Relaxed surfaces of Sr10Bi4O3 (I4/mmm)

Miller indices refer to the conventional cell with roughly a = 5.1 Å, c = 40.2 Å. A slab's termination, or an adsorbate's site, needn't be the most stable one. Unless it was free, the lattice is the bulk crystal's, which may come from another functional.

A (213) slab (20 Bi, 15 O and 50 Sr atoms), relaxed in r2SCAN+rVV10 with the first 32 atoms held:
85
Lattice="11.3192 0 0 -1.1319 19.5095 0 0 0 26.3435" pbc="T T F"
Sr 1.132 5.552 11.247
O 6.791 5.423 11.27
Sr 10.187 11.421 11.359
Bi 2.264 17.151 11.496
Sr 6.791 2.967 11.704
Bi 10.187 8.095 11.947
Sr 7.923 14.548 11.956
Sr 1.132 0.394 12.159
O 6.791 0.394 12.159
Sr 4.528 5.75 12.361
Bi 2.264 12.203 12.37
Sr 5.66 17.331 12.613
Bi 10.187 3.147 12.821
Sr 2.264 8.876 12.958
O 5.66 14.875 13.047
Sr 0 14.745 13.07
Sr 4.528 0.591 13.273
O 2.264 5.817 13.499
Sr 7.923 5.947 13.476
Sr 5.66 11.815 13.588
Bi 9.055 17.545 13.725
Sr 2.264 3.361 13.933
Bi 5.66 8.489 14.176
Sr 3.396 14.942 14.185
O 2.264 0.788 14.388
Sr 7.923 0.788 14.388
Sr 0 6.144 14.591
Bi 9.055 12.597 14.599
Sr 1.132 17.725 14.843
Bi 5.66 3.541 15.051
Sr 9.055 9.27 15.187
O 1.132 15.269 15.277
Sr 1.317 5.206 7.41
Sr 8.664 19.107 7.647
Sr 3.772 16.172 7.756
O 3.248 18.373 8.016
Bi 0.03 11.634 8.065
Sr 1.181 19.135 8.313
Bi 7.965 2.363 8.557
Sr 8.924 13.806 8.58
Sr 0.158 8.584 8.783
Sr 3.383 11.593 8.93
O 3.339 14.028 8.859
Sr 5.499 4.91 8.959
O 0.017 4.9 9.251
Sr -0.001 2.511 9.406
Bi 6.846 16.763 9.364
Sr 4.536 19.481 9.529
Bi 3.388 7.595 9.619
Sr 1.111 14.262 9.616
Sr 9.067 5.37 9.851
O 10.059 19.49 9.886
Bi 6.788 11.815 10.3
Sr 10.15 16.98 10.341
Bi 3.368 2.658 10.66
Sr 6.654 8.537 10.767
Sr 4.627 14.352 10.787
O 10.114 14.542 10.798
Sr 8.997 0.22 11.047
Sr 6.736 15.188 15.387
Sr 3.304 6.375 15.721
Sr 1.279 12.184 15.73
Sr 0.033 1.012 15.776
O 9.138 6.136 15.782
Bi 4.571 18.066 15.877
Bi 1.144 8.913 16.222
Sr 9.192 3.718 16.27
O 8.943 1.194 16.545
Sr 10.219 15.317 16.67
Sr 3.372 1.145 16.868
Sr 6.816 6.434 16.92
Bi 4.528 13.067 16.925
Bi 1.181 3.985 17.181
Sr 8.098 18.196 17.244
O 7.95 15.819 17.331
Sr 4.554 9.198 17.549
Sr 2.506 15.844 17.615
O 4.566 6.743 17.701
Sr 7.759 12.102 17.75
Sr 10.39 6.957 17.956
Bi 0.107 18.252 17.975
Sr 7.091 1.45 18.095
Bi 7.9 9.046 18.49
Sr 4.071 4.865 18.892
Sr 6.728 15.478 19.221

A (114) slab (16 Bi, 12 O and 40 Sr atoms), relaxed in r2SCAN+rVV10 with the first 26 atoms held:
68
Lattice="7.1589 0 0 3.5794 20.5022 0 0 0 28.8165" pbc="T T F"
Bi 3.579 7.14 12.038
Sr 7.159 7.697 12.245
Sr 5.369 13.719 12.579
Sr 8.949 13.719 12.579
O 7.159 19.252 12.731
Sr 1.79 4.284 12.883
Sr 5.369 4.284 12.883
Sr 3.579 10.306 13.217
Bi 7.159 10.862 13.425
Sr 3.579 1.198 13.643
Bi 7.159 1.182 13.637
O 3.579 13.217 14.302
Sr 5.369 18.627 14.408
Sr 8.949 18.627 14.408
O 3.579 3.536 14.514
Sr 3.579 15.554 15.173
Bi 7.159 15.571 15.179
Bi 7.159 5.89 15.392
Sr 3.579 6.447 15.599
Sr 5.369 12.469 15.933
Sr 8.949 12.469 15.933
O 3.579 18.002 16.085
Sr 1.79 3.034 16.237
Sr 5.369 3.034 16.237
Sr 7.159 9.056 16.571
Bi 3.579 9.612 16.779
Sr 3.58 0.981 7.463
Sr 3.581 18.978 7.851
O 3.579 6.57 8.439
Bi 7.159 18.185 8.537
Sr 3.579 8.794 8.813
Bi 7.159 8.405 8.929
Sr 5.423 15.033 9.05
Sr 8.891 15.028 9.054
Sr 1.782 5.614 9.315
Sr 5.377 5.614 9.315
O 3.58 20.436 9.646
Sr 7.158 11.418 9.924
Sr 7.158 2.345 9.999
Bi 3.58 12.263 10.1
Bi 3.58 2.421 10.439
O 7.159 14.605 10.924
Sr 5.397 19.869 10.968
Sr 8.923 19.866 10.968
O 7.159 4.582 11.156
Sr 7.159 16.835 11.796
Bi 3.579 16.86 11.909
Bi 7.159 20.394 16.907
Sr 3.579 20.42 17.02
O 7.159 12.17 17.66
Sr 5.344 17.388 17.848
Sr 8.976 17.386 17.849
O 7.159 2.147 17.893
Bi 3.58 14.332 18.377
Bi 3.58 4.489 18.716
Sr 7.158 14.408 18.818
Sr 7.158 5.334 18.893
O 7.16 16.819 19.17
Sr 5.377 11.138 19.501
Sr 8.941 11.139 19.502
Sr 1.732 1.725 19.763
Sr 5.423 1.72 19.766
Bi 7.159 8.348 19.888
Sr 3.579 7.959 20.003
Bi 3.58 19.069 20.279
O 3.579 10.182 20.378
Sr 7.16 18.277 20.965
Sr 3.58 15.772 21.354

A (213) slab (20 Bi, 15 O and 50 Sr atoms), relaxed in r2SCAN+rVV10 with the first 30 atoms held:
85
Lattice="11.3192 0 0 -1.1319 19.5095 0 0 0 26.3435" pbc="T T F"
Sr 4.528 5.75 11.247
Bi 2.264 12.203 11.256
Sr 5.66 17.331 11.499
Bi 10.187 3.147 11.707
Sr 2.264 8.876 11.844
O 5.66 14.875 11.933
Sr 0 14.745 11.956
Sr 4.528 0.591 12.159
O 2.264 5.817 12.384
Sr 7.923 5.947 12.361
Sr 5.66 11.815 12.474
Bi 9.055 17.545 12.61
Sr 2.264 3.361 12.818
Bi 5.66 8.489 13.062
Sr 3.396 14.942 13.07
O 2.264 0.788 13.273
Sr 7.923 0.788 13.273
Sr 0 6.144 13.476
Bi 9.055 12.597 13.485
Sr 1.132 17.725 13.728
Bi 5.66 3.541 13.936
Sr 9.055 9.27 14.073
Sr 6.791 15.139 14.185
O 1.132 15.269 14.162
Sr 0 0.985 14.388
O 9.055 6.211 14.614
Sr 3.396 6.341 14.591
Sr 1.132 12.209 14.703
Bi 4.528 17.939 14.84
Sr 9.055 3.755 15.048
Sr 0.227 18.767 6.961
Sr 0.303 2.588 7.982
Sr 5.354 4.96 7.951
Sr 0.563 14.18 8.175
O -0.151 4.711 8.332
Sr 3.539 10.899 8.343
Bi 6.663 16.895 8.364
Sr 4.28 19.31 8.613
Bi 3.661 7.693 8.696
Sr 9.073 5.315 8.817
O -1.1 19.434 8.818
Bi 6.673 11.776 9.183
Sr 9.876 16.878 9.29
Sr 4.523 14.5 9.546
Sr 9.011 0.262 9.559
Bi 3.438 2.673 9.597
Sr 1.216 5.722 9.838
Sr 6.748 8.582 9.836
O 10.225 14.487 9.839
O 6.719 5.321 10.063
Sr 10.04 11.453 10.319
Bi 2.202 17.167 10.46
Sr 6.787 2.924 10.587
Sr 7.861 14.444 10.614
Sr 1.19 0.37 10.875
Bi 10.113 8.076 10.854
O 6.763 0.419 11.034
Bi 1.21 8.84 15.338
Sr 10.217 15.298 15.257
O 9.114 1.148 15.49
Sr 3.34 1.212 15.614
Bi 4.586 13.126 15.738
Sr 7.958 18.143 15.934
Sr 6.728 6.507 16.039
Bi 1.142 3.914 16.056
Sr 4.749 9.837 16.125
O 8.014 15.753 16.455
Sr 7.955 12.573 16.736
O 4.42 6.324 16.77
Sr 2.176 15.524 16.778
Sr 6.859 1.298 16.858
Sr 10.137 6.562 16.987
Bi -0.061 18.422 16.963
Bi 7.985 9.319 17.331
O 4.623 1.489 17.533
Sr 4.575 3.95 17.609
Bi -0.228 13.405 17.837
Sr 5.58 15.978 17.753
Sr 10.4 1.79 17.865
Bi 8.004 4.145 18.199
Sr -0.221 10.204 18.174
O 3.512 16.666 18.239
Sr 2.845 7.135 18.263
Sr 9.33 16.099 18.559
Sr 3.005 18.826 18.606

A (114) slab (16 Bi, 12 O and 40 Sr atoms), relaxed in r2SCAN+rVV10 with the first 30 atoms held:
68
Lattice="7.1589 0 0 3.5794 20.5022 0 0 0 29.0288" pbc="T T F"
Bi 3.579 11.821 11.931
Sr 7.159 11.805 11.925
Bi 3.579 2.141 12.144
Sr 7.159 2.697 12.351
Sr 1.79 8.719 12.685
Sr 5.369 8.719 12.685
O 7.159 14.253 12.837
Sr 5.369 19.787 12.989
Sr 8.949 19.787 12.989
Sr 3.579 5.306 13.323
Bi 7.159 5.863 13.531
Bi 3.579 16.685 13.744
Sr 7.159 16.701 13.75
O 3.579 8.218 14.408
Sr 5.369 13.628 14.514
Sr 8.949 13.628 14.514
O 7.159 19.038 14.621
Sr 3.579 10.555 15.279
Bi 7.159 10.571 15.285
Bi 7.159 0.891 15.498
Sr 3.579 1.448 15.705
Sr 1.79 7.469 16.039
Sr 5.369 7.469 16.039
O 3.579 13.003 16.191
Sr 5.369 18.537 16.344
Sr 8.949 18.537 16.344
Sr 7.159 4.056 16.678
Bi 3.579 4.613 16.885
Bi 7.159 15.435 17.098
Sr 3.579 15.451 17.104
Sr 3.579 13.426 8.057
O 3.579 11.164 8.218
Bi 7.159 13.011 8.719
Bi 7.159 3.408 9.008
Sr 1.811 10.168 9.13
Sr 5.348 10.168 9.13
Sr 3.579 4.046 9.217
Sr 1.698 0.529 9.555
Sr 5.461 0.529 9.555
O 3.579 15.411 9.666
Sr 3.579 17.748 9.989
Sr 7.159 6.518 10.136
Bi 3.579 7.213 10.228
Bi 7.159 18.027 10.537
Sr 5.436 14.867 10.933
Sr 8.881 14.867 10.933
O 7.159 9.449 11.145
O 3.579 20.406 11.304
O 7.159 7.003 17.74
O 3.579 17.726 17.909
Sr 5.378 12.431 18.006
Sr 8.94 12.431 18.006
Sr 7.159 9.342 18.51
Bi 3.579 9.353 18.541
Bi 7.159 20.129 18.763
Sr 7.159 0.386 18.946
Sr 1.703 6.321 19.602
Sr 5.456 6.321 19.602
O 7.159 11.607 19.575
Sr 3.579 2.796 19.852
Sr 5.35 17.32 19.908
Sr 8.967 17.32 19.908
Bi 7.159 3.466 20.052
Bi 3.579 13.998 20.401
O 7.159 16.392 20.844
Sr 7.159 14.197 21.065
Sr 5.409 10.821 21.375
Sr 8.909 10.821 21.375

A (001) slab with Sr2O beyond the crystal's formula (4 Bi, 4 O and 12 Sr atoms), relaxed in r2SCAN+rVV10:
20
Lattice="5.0621 0 0 0 5.0621 0 0 0 34.6117" pbc="T T F"
Sr 2.531 0 7.434
Sr 0 2.531 7.434
O 0 0 7.89
Sr 0 0 10.279
Bi 2.531 2.531 10.404
O 0 0 12.973
Sr 2.531 0 12.988
Sr 0 2.531 12.988
Bi 2.531 2.531 15.365
Sr 0 0 15.864
Sr 2.531 2.531 18.748
Bi 0 0 19.247
Sr 2.531 0 21.624
Sr 0 2.531 21.624
O 2.531 2.531 21.638
Bi 0 0 24.208
Sr 2.531 2.531 24.332
O 2.531 2.531 26.722
Sr 2.531 0 27.178
Sr 0 2.531 27.178

A (001) slab with Sr6O beyond the crystal's formula (12 Bi, 10 O and 36 Sr atoms), relaxed in r2SCAN+rVV10:
58
Lattice="7.1589 0 0 0 7.1589 0 0 0 51.0392" pbc="T T F"
Sr 0.168 0.208 7.992
Sr 3.348 3.334 8.398
Sr 6.613 3.781 10.197
Sr 3.745 6.612 10.194
O 4.279 4.287 10.311
Sr 0.154 0.173 12.42
Sr 3.446 3.451 12.355
Bi 3.588 0.008 13.549
Bi 7.158 3.596 13.55
Sr 5.365 1.794 15.837
Sr 1.786 5.373 15.834
Sr 5.365 5.373 15.806
Sr 1.788 1.797 15.872
O -0.001 0.007 16.184
O 3.576 3.584 16.188
Bi 3.575 0.005 18.616
Sr 3.586 3.594 18.575
Bi 7.157 3.582 18.616
Sr 7.146 7.153 18.573
O 7.155 0.002 21.208
Sr 1.786 1.792 21.214
Sr 5.366 1.792 21.22
O 3.577 3.583 21.209
Sr 1.786 5.372 21.221
Sr 5.366 5.372 21.226
Bi 3.577 0.003 23.575
Bi 7.157 3.582 23.576
Sr 7.157 0.003 24.088
Sr 3.574 3.579 24.087
Sr 0.005 3.58 26.953
Sr 3.581 7.155 26.951
Bi 3.582 3.577 27.464
Bi 0.003 7.155 27.464
Sr 1.793 1.787 29.819
Sr 5.372 1.787 29.813
O 0.002 3.575 29.83
Sr 1.793 5.367 29.825
Sr 5.372 5.367 29.819
O 3.583 7.157 29.831
Bi 3.581 3.577 32.424
Bi 0.004 7.153 32.424
Sr 3.592 0.006 32.467
Sr 7.152 3.565 32.465
O 0.004 3.575 34.851
O 3.58 7.152 34.855
Sr 1.793 1.786 35.206
Sr 5.373 1.785 35.233
Sr 1.791 5.362 35.168
Sr 5.374 5.365 35.203
Bi 3.58 3.563 37.489
Bi 7.151 7.151 37.491
Sr 3.425 6.986 38.619
Sr 0.134 3.708 38.684
O 6.459 2.872 40.728
Sr 6.993 0.546 40.845
Sr 4.125 3.378 40.842
Sr 0.231 3.825 42.641
Sr 3.411 6.951 43.047

A (001) slab with Bi2Sr8O3 beyond the crystal's formula (6 Bi, 6 O and 18 Sr atoms), relaxed in r2SCAN+rVV10:
30
Lattice="5.0621 0 0 0 5.0621 0 0 0 45.0885" pbc="T T F"
Sr 2.531 0 7.419
Sr 0 2.531 7.419
O 0 0 7.882
Sr 0 0 10.259
Bi 2.531 2.531 10.419
O 0 0 13.012
Sr 2.531 0 12.967
Sr 0 2.531 12.967
Sr 0 0 15.576
Bi 2.531 2.531 15.563
O 0 0 18.083
Sr 2.531 0 18.192
Sr 0 2.531 18.192
Bi 2.531 2.531 20.565
Sr 0 0 21.148
Sr 2.531 2.531 23.941
Bi 0 0 24.524
Sr 2.531 0 26.896
Sr 0 2.531 26.896
O 2.531 2.531 27.005
Bi 0 0 29.526
Sr 2.531 2.531 29.513
Sr 2.531 0 32.121
Sr 0 2.531 32.121
O 2.531 2.531 32.076
Bi 0 0 34.669
Sr 2.531 2.531 34.83
O 2.531 2.531 37.207
Sr 2.531 0 37.669
Sr 0 2.531 37.669

A (001) slab with Bi2Sr6O2 beyond the crystal's formula (6 Bi, 5 O and 16 Sr atoms), relaxed in r2SCAN+rVV10:
27
Lattice="5.0621 0 0 0 5.0621 0 0 0 43.6097" pbc="T T F"
Sr 2.531 0 7.65
Sr 0 2.531 7.65
O 0 0 8.051
Bi 2.531 2.531 10.122
Sr 0 0 10.512
Sr 2.531 2.531 13.394
Bi 0 0 14.146
Sr 2.531 0 16.506
Sr 0 2.531 16.506
O 2.531 2.531 16.747
Bi 0 0 19.215
Sr 2.531 2.531 19.18
Sr 2.531 0 21.805
Sr 0 2.531 21.805
O 2.531 2.531 21.805
Bi 0 0 24.395
Sr 2.531 2.531 24.429
O 2.531 2.531 26.863
Sr 2.531 0 27.103
Sr 0 2.531 27.103
Bi 0 0 29.463
Sr 2.531 2.531 30.215
Sr 0 0 33.098
Bi 2.531 2.531 33.487
O 0 0 35.558
Sr 2.531 0 35.96
Sr 0 2.531 35.96
